Relaxed point defects in SbTeSe4 (P2/m)

Each is one defect in a periodic cell, named by the atoms that it adds and removes. Nearby atoms may have rearranged, and its site needn't be the most stable one. Unless it was free, the lattice is the bulk crystal's, which may come from another functional.

One Se vacancy (Sb8Se31Te8), relaxed in r2SCAN+rVV10:
47
Lattice="4.3713 -7.7313 6.2132 4.3713 7.7313 6.2132 -4.7841 0 12.3819" pbc="T T T"
Sb 0.044 0.071 0.102
Se 1.153 -2.021 1.688
Se -0.097 0.027 4.469
Te 1.004 1.933 6.089
Sb 4.415 -3.937 6.315
Te 1.005 -1.965 6.27
Se -1.252 1.933 7.807
Se 2.061 -3.831 7.903
Se -1.245 -1.869 7.868
Se 5.524 -1.845 7.901
Se 2.14 -0.013 7.876
Se 5.488 1.933 7.883
Se 2.14 3.878 7.876
Se 4.274 -3.893 10.682
Se 0.88 -1.953 10.731
Se -2.486 -0.007 10.697
Se 4.168 0.025 10.76
Se 0.683 1.933 10.817
Se 7.521 1.933 10.763
Se 4.168 3.841 10.76
Sb 1.993 -7.709 12.352
Sb 1.993 -3.888 12.352
Te -1.393 -1.939 12.39
Te -1.422 1.933 12.357
Te 5.341 1.933 12.373
Te 5.376 -1.901 12.483
Sb 1.975 -0.031 12.497
Sb 1.975 3.896 12.497
Se -0.205 -3.882 14.045
Se 3.127 -1.997 14.081
Se -0.329 -0.031 14.092
Se 6.432 -0.034 14.117
Se 3.022 1.933 14.136
Se -0.329 3.896 14.092
Se 1.886 -3.858 16.91
Se 5.252 -1.912 16.944
Se 1.816 0.015 16.918
Se -1.551 1.933 16.86
Se 5.207 1.933 16.915
Se 1.816 3.851 16.918
Se -1.367 -2.136 17.07
Te 2.978 -1.927 18.603
Sb -0.382 -0.001 18.628
Te 2.976 1.933 18.594
Sb -0.382 3.866 18.628
Se 4.166 0.017 20.258
Se 3.004 -1.729 23.283

One Sb vacancy (Sb7Se32Te8), relaxed in r2SCAN+rVV10:
47
Lattice="4.3713 -7.7313 6.2132 4.3713 7.7313 6.2132 -4.7841 0 12.3819" pbc="T T T"
Se 0.011 -0.029 0.451
Se -0.12 -0.006 4.502
Te 0.969 1.91 6.175
Te 0.988 -1.97 6.267
Se -1.257 1.921 7.846
Se 5.461 2.038 7.839
Se 2.143 3.835 7.82
Se 2.056 -3.876 7.875
Se -1.263 -1.888 7.866
Se 2.124 -0.025 7.888
Se 5.351 5.857 7.862
Se 4.164 -3.912 10.707
Se 0.809 -1.983 10.739
Se -2.535 0.01 10.731
Se 4.253 -0.031 10.674
Se 4.22 3.799 10.75
Se 7.594 1.895 10.807
Se 0.7 1.976 10.786
Te 5.444 -1.955 12.262
Te -1.393 -1.884 12.301
Te -1.433 1.896 12.256
Te 5.43 1.929 12.302
Sb 1.957 -3.868 12.441
Sb 2.026 -0.034 12.531
Sb 1.963 3.874 12.499
Se -0.295 -0.03 14.026
Se -0.294 -3.898 14.063
Se 3.095 -1.962 14.086
Se 6.663 -0.054 14.074
Se 3.023 1.914 14.129
Se -0.29 3.924 14.056
Se 1.848 -3.873 16.857
Se 5.295 -1.914 16.934
Se 1.775 0.013 16.915
Se -1.528 1.901 16.91
Se 5.224 1.934 16.932
Se 1.762 3.871 16.87
Se -1.381 -2.087 17.062
Sb -0.466 3.89 18.493
Sb -0.395 -3.988 18.616
Te 2.955 -1.937 18.597
Sb -0.361 -0.002 18.625
Sb 6.344 0.009 18.554
Te 2.954 1.965 18.59
Se 4.121 0.027 20.235
Se 0.784 -1.828 20.284
Se 2.728 -2.111 23.018
